Relaxed structures from a DFT study of HCl adsorbed on amorphous InGaZnO4 with 6.9 OH per nm²

They can include metastable forms and reference structures, such as a clean host or a free molecule. Learned potentials proposed many of the starting structures, and made any amorphous part.

A slab (ClGa12H15In12O55Zn12), relaxed in r2SCAN+rVV10 with the first 49 atoms held:
107
Lattice="10.829 0 0 0.3179 10.7511 0 0 0 29" pbc="T T F"
H 6.159 1.301 5.038
H 9.985 6.903 5
O 6.706 1.677 5.732
H 1.831 8.44 5.737
O 10.09 6.826 5.95
H 6.772 5.285 6.134
O 8.868 9.608 6.05
O 2.513 8.651 6.381
H 3.297 10.146 6.561
Zn 3.717 7.121 6.902
Zn 6.086 3.032 7.03
O 6.423 4.947 6.963
O 2.601 5.678 7.016
In 7.698 0.346 7.124
Zn 0.766 6.134 7.088
Ga 9.493 8.29 7.071
O 3.888 10.652 7.162
O 5.386 7.717 7.442
O 4.489 2.702 8.114
O 0.259 7.92 8.051
O 1.716 3.176 8.243
Zn 1.709 9.127 8.236
Ga 4.83 9.322 8.173
O 7.258 2.042 8.269
In 2.622 1.39 8.402
H 9.552 5.044 8.396
O 10.501 5.272 8.447
O 8.415 7.617 8.45
O 6.345 10.305 8.376
In 3.377 4.463 8.578
In 6.727 6.307 8.645
O 9.246 10.389 8.787
O 0.994 0.127 8.881
O 3.435 8.629 9.243
In 5.629 1.426 9.6
O 8.09 4.944 9.619
O 4.987 5.459 9.582
Ga 10.218 0.599 9.681
O 9.913 2.411 9.734
Zn 8.079 2.971 9.749
In 10.23 7.105 9.838
In 7.68 9.351 9.783
In 0.573 3.853 9.89
O 3.678 0.929 10.12
O 2.184 5.177 10.183
Zn 4.381 7.154 10.381
O 6.287 7.765 10.385
O 6.467 2.804 10.964
Zn 2.419 8.977 10.968
O 0.571 8.515 10.878
O 6.539 0.056 10.967
O 1.544 2.317 11.165
O 10.389 5.553 11.203
Zn 5.663 4.573 11.303
Ga 8.679 4.962 11.435
O 8.777 8.338 11.42
O 9.986 0.386 11.532
Ga 2.902 1.2 11.855
O 3.278 7.314 11.89
Ga 10.277 9.391 12.036
Ga 7.151 7.524 12.086
O 8.901 3.299 12.198
O 7.177 5.701 12.206
In 2.262 5.425 12.265
O 3.06 10.116 12.345
In 6.522 1.257 12.58
In 10.807 2.259 12.569
O 4.24 4.612 12.664
O 4.419 1.644 12.889
Zn 4.147 8.553 13.116
O 6.035 8.426 13.258
O 0.947 4.117 13.366
O 1.545 1.343 13.659
Ga 4.693 3.239 13.771
O 1.224 6.66 13.826
O 10.868 9.613 13.813
O 7.842 10.702 13.882
O 6.556 2.901 14.003
Ga 8.351 3.308 13.998
Zn 2.072 10.221 14.147
H 1.928 7.18 14.293
O 8.494 7.781 14.273
O 9.653 2.064 14.425
Ga 7.219 9.106 14.498
Zn 9.292 0.247 14.609
O 9.114 4.836 14.606
Ga 0.227 5.178 14.726
Zn 10.55 8.014 14.714
O 2.942 8.463 14.675
O 3.686 3.198 15.339
In 1.708 2.216 15.509
Ga 8.534 6.344 15.503
H 3.342 8.609 15.538
H 3.621 4.056 15.774
O 2.554 0.286 15.893
O 10.36 6.589 15.907
O 1.143 4.2 16.087
O 6.901 9.218 16.304
O 9.516 10.055 16.42
O 7.099 6.196 16.543
H 6.251 9.889 16.537
H 2.191 0.003 16.74
H 8.587 9.844 16.684
H 6.799 7.081 16.79
H 0.666 4.188 16.927
H 9.942 10.65 17.07
Cl 0.224 1.573 17.466

A slab (ClGa12H15In12O55Zn12), relaxed in r2SCAN+rVV10 with the first 49 atoms held:
107
Lattice="10.829 0 0 0.3179 10.7511 0 0 0 29" pbc="T T F"
H 6.159 1.301 5.038
H 9.985 6.903 5
O 6.706 1.677 5.732
H 1.831 8.44 5.737
O 10.09 6.826 5.95
H 6.772 5.285 6.134
O 8.868 9.608 6.05
O 2.513 8.651 6.381
H 3.297 10.146 6.561
Zn 3.717 7.121 6.902
Zn 6.086 3.032 7.03
O 6.423 4.947 6.963
O 2.601 5.678 7.016
In 7.698 0.346 7.124
Zn 0.766 6.134 7.088
Ga 9.493 8.29 7.071
O 3.888 10.652 7.162
O 5.386 7.717 7.442
O 4.489 2.702 8.114
O 0.259 7.92 8.051
O 1.716 3.176 8.243
Zn 1.709 9.127 8.236
Ga 4.83 9.322 8.173
O 7.258 2.042 8.269
In 2.622 1.39 8.402
H 9.552 5.044 8.396
O 10.501 5.272 8.447
O 8.415 7.617 8.45
O 6.345 10.305 8.376
In 3.377 4.463 8.578
In 6.727 6.307 8.645
O 9.246 10.389 8.787
O 0.994 0.127 8.881
O 3.435 8.629 9.243
In 5.629 1.426 9.6
O 8.09 4.944 9.619
O 4.987 5.459 9.582
Ga 10.218 0.599 9.681
O 9.913 2.411 9.734
Zn 8.079 2.971 9.749
In 10.23 7.105 9.838
In 7.68 9.351 9.783
In 0.573 3.853 9.89
O 3.678 0.929 10.12
O 2.184 5.177 10.183
Zn 4.381 7.154 10.381
O 6.287 7.765 10.385
O 6.467 2.804 10.964
Zn 2.419 8.977 10.968
O 0.566 8.504 10.88
O 6.585 0.075 10.972
O 1.538 2.36 11.116
O 10.4 5.539 11.212
Zn 5.676 4.577 11.292
Ga 8.679 4.979 11.435
O 8.769 8.322 11.44
O 9.961 0.343 11.521
Ga 2.892 1.192 11.862
O 3.297 7.318 11.903
Ga 7.121 7.547 12.086
Ga 10.28 9.336 12.082
O 8.91 3.301 12.195
O 7.185 5.719 12.215
In 2.301 5.432 12.278
O 3.044 10.108 12.325
In 10.751 2.176 12.441
In 6.532 1.256 12.597
O 4.257 4.609 12.655
O 4.444 1.649 12.881
Zn 4.098 8.614 13.148
O 6.001 8.489 13.185
O 1.632 1.339 13.452
O 0.961 4.069 13.528
Ga 4.728 3.243 13.757
O 1.327 6.592 13.836
O 10.81 9.621 13.825
O 6.597 2.946 13.987
Ga 8.399 3.35 14
O 7.413 0.044 14.083
Zn 1.894 10.297 14.184
H 1.863 7.277 14.289
O 9.739 2.106 14.432
O 8.367 7.917 14.45
O 9.113 4.923 14.559
Ga 7.017 9.175 14.571
Zn 9.225 0.309 14.736
O 2.918 8.694 14.736
Ga 0.201 5.356 14.75
In 1.499 2.566 15.088
Zn 10.269 8.416 15.231
O 3.62 3.18 15.27
Ga 8.465 6.383 15.499
H 3.403 8.781 15.565
H 3.709 3.936 15.861
O 10.289 6.676 15.947
O 1.414 0.683 16.015
O 6.029 9.059 16.091
O 0.967 4.285 16.188
O 9.966 10.038 16.349
H 0.631 0.434 16.525
O 7.075 6.086 16.58
H 6.022 9.878 16.595
H 6.583 6.913 16.687
Cl 6.958 1.613 16.924
H 0.482 4.329 17.017
H 9.298 9.994 17.037
H 7.023 2.053 18.127

A slab (ClGa12H15In12O55Zn12), relaxed in r2SCAN+rVV10 with the first 49 atoms held:
107
Lattice="10.829 0 0 0.3179 10.7511 0 0 0 29" pbc="T T F"
H 6.159 1.301 5.038
H 9.985 6.903 5
O 6.706 1.677 5.732
H 1.831 8.44 5.737
O 10.09 6.826 5.95
H 6.772 5.285 6.134
O 8.868 9.608 6.05
O 2.513 8.651 6.381
H 3.297 10.146 6.561
Zn 3.717 7.121 6.902
Zn 6.086 3.032 7.03
O 6.423 4.947 6.963
O 2.601 5.678 7.016
In 7.698 0.346 7.124
Zn 0.766 6.134 7.088
Ga 9.493 8.29 7.071
O 3.888 10.652 7.162
O 5.386 7.717 7.442
O 4.489 2.702 8.114
O 0.259 7.92 8.051
O 1.716 3.176 8.243
Zn 1.709 9.127 8.236
Ga 4.83 9.322 8.173
O 7.258 2.042 8.269
In 2.622 1.39 8.402
H 9.552 5.044 8.396
O 10.501 5.272 8.447
O 8.415 7.617 8.45
O 6.345 10.305 8.376
In 3.377 4.463 8.578
In 6.727 6.307 8.645
O 9.246 10.389 8.787
O 0.994 0.127 8.881
O 3.435 8.629 9.243
In 5.629 1.426 9.6
O 8.09 4.944 9.619
O 4.987 5.459 9.582
Ga 10.218 0.599 9.681
O 9.913 2.411 9.734
Zn 8.079 2.971 9.749
In 10.23 7.105 9.838
In 7.68 9.351 9.783
In 0.573 3.853 9.89
O 3.678 0.929 10.12
O 2.184 5.177 10.183
Zn 4.381 7.154 10.381
O 6.287 7.765 10.385
O 6.467 2.804 10.964
Zn 2.419 8.977 10.968
O 0.564 8.516 10.87
O 6.573 0.078 10.97
O 1.531 2.352 11.235
O 10.409 5.534 11.208
Zn 5.673 4.581 11.298
Ga 8.679 4.987 11.437
O 8.767 8.314 11.405
O 9.975 0.354 11.523
Ga 2.917 1.22 11.831
O 3.274 7.339 11.892
Ga 10.245 9.339 12.05
Ga 7.128 7.564 12.123
O 8.903 3.304 12.177
O 7.174 5.727 12.203
In 2.264 5.449 12.276
O 3.015 10.159 12.308
In 10.734 2.176 12.546
In 6.488 1.267 12.597
O 4.229 4.646 12.652
O 4.405 1.711 12.853
O 5.961 8.529 13.173
Zn 4.077 8.573 13.173
O 0.983 4.077 13.546
O 1.474 1.286 13.74
Ga 4.711 3.302 13.769
O 1.213 6.641 13.759
O 10.765 9.625 13.789
O 7.376 0.032 14.03
O 6.558 2.96 13.981
Ga 8.345 3.386 13.976
Zn 1.87 10.174 13.966
H 1.78 7.271 14.255
O 8.341 7.921 14.285
O 9.627 2.133 14.453
O 9.093 4.973 14.452
Ga 6.998 9.176 14.576
Zn 9.155 0.322 14.675
Ga 10.973 5.4 14.726
O 2.81 8.624 14.69
In 1.611 2.718 15.163
Zn 10.236 8.449 15.208
O 3.707 3.202 15.338
Ga 8.399 6.416 15.397
H 3.233 8.889 15.521
H 4.031 2.416 15.83
O 10.2 6.725 15.913
O 0.933 4.415 16.166
O 6.377 8.964 16.247
Cl 3.583 0.327 16.333
O 10.061 10.139 16.302
O 6.966 6.058 16.376
H 5.732 9.638 16.506
H 6.514 6.892 16.581
H 0.147 0.778 16.659
O 0.877 1.415 16.837
H 1.683 0.862 16.987
H 0.516 4.456 17.03
H 9.437 10.085 17.034

A slab (ClGa12H15In12O55Zn12), relaxed in r2SCAN+rVV10 with the first 49 atoms held:
107
Lattice="10.829 0 0 0.3179 10.7511 0 0 0 29" pbc="T T F"
H 6.159 1.301 5.038
H 9.985 6.903 5
O 6.706 1.677 5.732
H 1.831 8.44 5.737
O 10.09 6.826 5.95
H 6.772 5.285 6.134
O 8.868 9.608 6.05
O 2.513 8.651 6.381
H 3.297 10.146 6.561
Zn 3.717 7.121 6.902
Zn 6.086 3.032 7.03
O 6.423 4.947 6.963
O 2.601 5.678 7.016
In 7.698 0.346 7.124
Zn 0.766 6.134 7.088
Ga 9.493 8.29 7.071
O 3.888 10.652 7.162
O 5.386 7.717 7.442
O 4.489 2.702 8.114
O 0.259 7.92 8.051
O 1.716 3.176 8.243
Zn 1.709 9.127 8.236
Ga 4.83 9.322 8.173
O 7.258 2.042 8.269
In 2.622 1.39 8.402
H 9.552 5.044 8.396
O 10.501 5.272 8.447
O 8.415 7.617 8.45
O 6.345 10.305 8.376
In 3.377 4.463 8.578
In 6.727 6.307 8.645
O 9.246 10.389 8.787
O 0.994 0.127 8.881
O 3.435 8.629 9.243
In 5.629 1.426 9.6
O 8.09 4.944 9.619
O 4.987 5.459 9.582
Ga 10.218 0.599 9.681
O 9.913 2.411 9.734
Zn 8.079 2.971 9.749
In 10.23 7.105 9.838
In 7.68 9.351 9.783
In 0.573 3.853 9.89
O 3.678 0.929 10.12
O 2.184 5.177 10.183
Zn 4.381 7.154 10.381
O 6.287 7.765 10.385
O 6.467 2.804 10.964
Zn 2.419 8.977 10.968
O 0.564 8.506 10.884
O 6.584 0.074 10.974
O 1.538 2.327 11.095
O 10.401 5.542 11.209
Zn 5.673 4.574 11.29
Ga 8.68 4.981 11.431
O 8.765 8.323 11.445
O 9.962 0.345 11.523
Ga 2.898 1.188 11.867
O 3.291 7.311 11.906
Ga 7.115 7.547 12.076
Ga 10.278 9.341 12.086
O 8.917 3.3 12.177
O 7.188 5.72 12.22
In 2.295 5.434 12.271
O 3.051 10.102 12.333
In 10.772 2.173 12.446
In 6.533 1.256 12.6
O 4.26 4.618 12.656
O 4.451 1.663 12.88
O 6 8.477 13.189
Zn 4.088 8.596 13.168
O 0.99 4.04 13.445
O 1.647 1.342 13.468
Ga 4.745 3.258 13.761
O 1.2 6.61 13.808
O 10.794 9.633 13.834
O 6.611 2.948 14
Ga 8.405 3.355 13.974
O 7.422 0.034 14.073
Zn 1.888 10.29 14.194
H 1.76 7.26 14.29
O 9.735 2.127 14.426
O 9.131 4.97 14.469
O 8.382 7.922 14.462
Ga 7.01 9.182 14.569
Ga 0.197 5.267 14.669
O 2.864 8.642 14.72
Zn 9.218 0.343 14.759
In 1.56 2.557 15.123
Zn 10.206 8.465 15.245
O 3.665 3.175 15.286
Ga 8.35 6.347 15.414
H 3.309 8.688 15.575
H 3.798 3.88 15.93
O 1.459 0.652 15.993
O 10.206 6.69 15.986
O 0.896 4.261 16.091
O 6.022 8.983 16.072
O 6.899 5.952 16.347
O 9.942 10.056 16.361
H 0.758 0.426 16.616
H 6.432 6.771 16.57
H 5.982 9.754 16.644
H 0.774 4.603 17.034
H 10.543 6.473 16.973
H 9.355 10.018 17.12
Cl 0.383 5.842 18.464

A slab (ClGa12H15In12O55Zn12), relaxed in r2SCAN+rVV10 with the first 49 atoms held:
107
Lattice="10.829 0 0 0.3179 10.7511 0 0 0 29" pbc="T T F"
H 6.159 1.301 5.038
H 9.985 6.903 5
O 6.706 1.677 5.732
H 1.831 8.44 5.737
O 10.09 6.826 5.95
H 6.772 5.285 6.134
O 8.868 9.608 6.05
O 2.513 8.651 6.381
H 3.297 10.146 6.561
Zn 3.717 7.121 6.902
Zn 6.086 3.032 7.03
O 6.423 4.947 6.963
O 2.601 5.678 7.016
In 7.698 0.346 7.124
Zn 0.766 6.134 7.088
Ga 9.493 8.29 7.071
O 3.888 10.652 7.162
O 5.386 7.717 7.442
O 4.489 2.702 8.114
O 0.259 7.92 8.051
O 1.716 3.176 8.243
Zn 1.709 9.127 8.236
Ga 4.83 9.322 8.173
O 7.258 2.042 8.269
In 2.622 1.39 8.402
H 9.552 5.044 8.396
O 10.501 5.272 8.447
O 8.415 7.617 8.45
O 6.345 10.305 8.376
In 3.377 4.463 8.578
In 6.727 6.307 8.645
O 9.246 10.389 8.787
O 0.994 0.127 8.881
O 3.435 8.629 9.243
In 5.629 1.426 9.6
O 8.09 4.944 9.619
O 4.987 5.459 9.582
Ga 10.218 0.599 9.681
O 9.913 2.411 9.734
Zn 8.079 2.971 9.749
In 10.23 7.105 9.838
In 7.68 9.351 9.783
In 0.573 3.853 9.89
O 3.678 0.929 10.12
O 2.184 5.177 10.183
Zn 4.381 7.154 10.381
O 6.287 7.765 10.385
O 6.467 2.804 10.964
Zn 2.419 8.977 10.968
O 0.562 8.508 10.88
O 6.583 0.075 10.969
O 1.541 2.358 11.116
O 10.399 5.535 11.209
Zn 5.674 4.576 11.289
Ga 8.68 4.974 11.441
O 9.966 0.345 11.524
O 8.762 8.32 11.453
Ga 2.901 1.195 11.866
O 3.301 7.316 11.905
Ga 7.114 7.533 12.082
Ga 10.277 9.338 12.086
O 8.905 3.292 12.201
O 7.175 5.709 12.205
In 2.31 5.424 12.277
O 3.047 10.107 12.326
In 10.753 2.183 12.444
In 6.564 1.277 12.582
O 4.266 4.605 12.662
O 4.46 1.649 12.883
Zn 4.095 8.615 13.146
O 5.999 8.486 13.188
O 1.63 1.334 13.45
O 0.987 4.065 13.516
Ga 4.753 3.242 13.765
O 1.308 6.604 13.81
O 10.802 9.603 13.833
O 7.482 0.031 14.011
O 6.619 2.925 14.002
Ga 8.412 3.39 14.018
Zn 1.88 10.292 14.178
H 1.846 7.284 14.268
O 9.748 2.132 14.457
O 9.144 4.991 14.479
O 8.329 7.874 14.503
Ga 7.055 9.197 14.518
Ga 0.201 5.359 14.725
O 2.909 8.689 14.731
Zn 9.255 0.324 14.751
In 1.515 2.567 15.084
O 3.639 3.171 15.277
Zn 10.266 8.404 15.259
Ga 8.477 6.386 15.592
H 3.347 8.754 15.586
H 3.724 3.936 15.858
O 1.427 0.679 16.008
O 10.308 6.654 15.973
O 6.167 9.269 16.128
O 0.979 4.29 16.167
Cl 6.761 5.292 16.437
O 9.984 10.037 16.354
H 6 10.175 16.405
H 0.657 0.431 16.538
H 0.508 4.344 17.003
H 7.251 8.395 17.034
H 9.331 9.866 17.04
O 8.054 7.888 17.345
H 7.745 7.337 18.072

A slab (ClGa12H15In12O55Zn12), relaxed in r2SCAN+rVV10 with the first 49 atoms held:
107
Lattice="10.829 0 0 0.3179 10.7511 0 0 0 29" pbc="T T F"
H 6.159 1.301 5.038
H 9.985 6.903 5
O 6.706 1.677 5.732
H 1.831 8.44 5.737
O 10.09 6.826 5.95
H 6.772 5.285 6.134
O 8.868 9.608 6.05
O 2.513 8.651 6.381
H 3.297 10.146 6.561
Zn 3.717 7.121 6.902
Zn 6.086 3.032 7.03
O 6.423 4.947 6.963
O 2.601 5.678 7.016
In 7.698 0.346 7.124
Zn 0.766 6.134 7.088
Ga 9.493 8.29 7.071
O 3.888 10.652 7.162
O 5.386 7.717 7.442
O 4.489 2.702 8.114
O 0.259 7.92 8.051
O 1.716 3.176 8.243
Zn 1.709 9.127 8.236
Ga 4.83 9.322 8.173
O 7.258 2.042 8.269
In 2.622 1.39 8.402
H 9.552 5.044 8.396
O 10.501 5.272 8.447
O 8.415 7.617 8.45
O 6.345 10.305 8.376
In 3.377 4.463 8.578
In 6.727 6.307 8.645
O 9.246 10.389 8.787
O 0.994 0.127 8.881
O 3.435 8.629 9.243
In 5.629 1.426 9.6
O 8.09 4.944 9.619
O 4.987 5.459 9.582
Ga 10.218 0.599 9.681
O 9.913 2.411 9.734
Zn 8.079 2.971 9.749
In 10.23 7.105 9.838
In 7.68 9.351 9.783
In 0.573 3.853 9.89
O 3.678 0.929 10.12
O 2.184 5.177 10.183
Zn 4.381 7.154 10.381
O 6.287 7.765 10.385
O 6.467 2.804 10.964
Zn 2.419 8.977 10.968
O 0.563 8.52 10.86
O 6.567 0.078 10.969
Zn 5.706 4.601 11.241
O 10.418 5.536 11.21
O 1.535 2.347 11.285
Ga 8.694 4.974 11.438
O 8.774 8.328 11.396
O 10.004 0.371 11.531
Ga 2.91 1.197 11.835
O 3.248 7.346 11.871
Ga 10.259 9.359 12.036
O 8.942 3.278 12.146
Ga 7.146 7.559 12.144
O 7.178 5.714 12.186
In 2.239 5.47 12.265
O 2.889 10.183 12.367
O 4.223 4.665 12.53
In 6.448 1.252 12.593
In 10.784 2.154 12.636
O 4.37 1.716 12.904
Zn 4.028 8.626 13.125
O 5.901 8.569 13.09
O 1.012 4.093 13.57
Ga 4.753 3.375 13.669
O 1.112 6.682 13.707
O 10.663 9.643 13.812
O 1.493 1.33 13.927
Ga 8.336 3.346 13.916
O 6.553 2.956 13.958
O 7.256 0.045 14.086
O 8.174 7.821 14.144
H 1.704 7.314 14.181
Zn 1.757 10.199 14.207
O 9.063 4.947 14.357
O 9.566 2.088 14.456
Ga 6.914 9.156 14.514
O 2.818 8.575 14.636
Ga 10.919 5.406 14.686
Zn 9.052 0.32 14.75
Zn 10.077 8.366 15.074
In 1.78 2.845 15.242
O 3.786 3.633 15.222
Ga 8.283 6.333 15.295
H 3.124 8.544 15.547
O 10.048 6.696 15.866
H 4.236 3.428 16.05
O 0.855 4.488 16.151
O 6.823 5.913 16.217
O 6.231 8.898 16.171
O 9.521 9.881 16.285
O 1.31 10.125 16.36
H 6.36 6.722 16.473
H 5.899 9.696 16.593
H 0.364 10.134 16.628
H 1.428 0.103 16.845
H 8.776 9.754 16.881
H 0.519 4.596 17.044
Cl 2.368 1.855 17.413

A slab (ClGa12H15In12O55Zn12), relaxed in r2SCAN+rVV10 with the first 49 atoms held:
107
Lattice="10.829 0 0 0.3179 10.7511 0 0 0 29" pbc="T T F"
H 6.159 1.301 5.038
H 9.985 6.903 5
O 6.706 1.677 5.732
H 1.831 8.44 5.737
O 10.09 6.826 5.95
H 6.772 5.285 6.134
O 8.868 9.608 6.05
O 2.513 8.651 6.381
H 3.297 10.146 6.561
Zn 3.717 7.121 6.902
Zn 6.086 3.032 7.03
O 6.423 4.947 6.963
O 2.601 5.678 7.016
In 7.698 0.346 7.124
Zn 0.766 6.134 7.088
Ga 9.493 8.29 7.071
O 3.888 10.652 7.162
O 5.386 7.717 7.442
O 4.489 2.702 8.114
O 0.259 7.92 8.051
O 1.716 3.176 8.243
Zn 1.709 9.127 8.236
Ga 4.83 9.322 8.173
O 7.258 2.042 8.269
In 2.622 1.39 8.402
H 9.552 5.044 8.396
O 10.501 5.272 8.447
O 8.415 7.617 8.45
O 6.345 10.305 8.376
In 3.377 4.463 8.578
In 6.727 6.307 8.645
O 9.246 10.389 8.787
O 0.994 0.127 8.881
O 3.435 8.629 9.243
In 5.629 1.426 9.6
O 8.09 4.944 9.619
O 4.987 5.459 9.582
Ga 10.218 0.599 9.681
O 9.913 2.411 9.734
Zn 8.079 2.971 9.749
In 10.23 7.105 9.838
In 7.68 9.351 9.783
In 0.573 3.853 9.89
O 3.678 0.929 10.12
O 2.184 5.177 10.183
Zn 4.381 7.154 10.381
O 6.287 7.765 10.385
O 6.467 2.804 10.964
Zn 2.419 8.977 10.968
O 6.596 0.108 10.943
O 0.573 8.483 10.921
O 10.412 5.522 11.206
O 1.517 2.358 11.302
Zn 5.702 4.611 11.267
Ga 8.681 4.978 11.437
O 8.79 8.313 11.356
O 10.016 0.322 11.541
Ga 2.914 1.224 11.809
O 3.271 7.363 11.879
Ga 10.24 9.303 12.106
O 8.917 3.288 12.188
In 2.261 5.491 12.249
O 7.163 5.71 12.177
Ga 7.159 7.575 12.184
O 2.892 10.213 12.328
In 6.454 1.283 12.571
In 10.715 2.118 12.594
O 4.229 4.678 12.605
O 4.353 1.725 12.912
O 5.911 8.703 13.007
Zn 4.07 8.647 13.121
O 0.952 4.137 13.525
Ga 4.744 3.35 13.714
O 1.239 6.68 13.728
O 1.421 1.304 13.93
O 10.672 9.615 13.89
O 7.295 0.083 13.994
O 6.551 2.989 13.977
Ga 8.342 3.387 13.974
O 8.094 7.827 13.974
Zn 1.763 10.167 14.012
H 1.793 7.347 14.194
O 9.083 4.981 14.441
O 9.576 2.102 14.499
Ga 6.94 9.215 14.485
O 2.852 8.653 14.63
Zn 9.059 0.303 14.733
Ga 10.936 5.497 14.666
In 1.648 2.897 15.114
Ga 8.357 6.509 15.233
O 3.744 3.405 15.315
H 3.245 8.741 15.505
Zn 10.496 8.628 15.626
H 3.886 4.223 15.808
O 10.119 6.813 15.801
O 5.852 8.948 15.922
O 0.964 4.58 16.147
O 8.919 9.748 16.137
O 6.942 6.172 16.276
H 6.396 6.973 16.307
H 6.214 9.378 16.702
H 1.481 0.872 17.027
O 1.878 1.785 17.045
H 0.504 4.621 16.99
Cl 1.184 9.718 16.993
H 9.001 10.042 17.049
H 2.811 1.658 17.252
